Relaxed crystal structures

UTcC2 (Pnma), relaxed in r2SCAN:
{"group": "Pnma", "cell": {"a": 5.631, "b": 3.192, "c": 10.964}, "sites": [["U", "4c", 0.081, 0.25, 0.1421], ["Tc", "4c", 0.4227, 0.25, 0.8981], ["C", "4c", 0.1624, 0.25, 0.7572], ["C", "4c", 0.2405, 0.25, 0.4926]]}
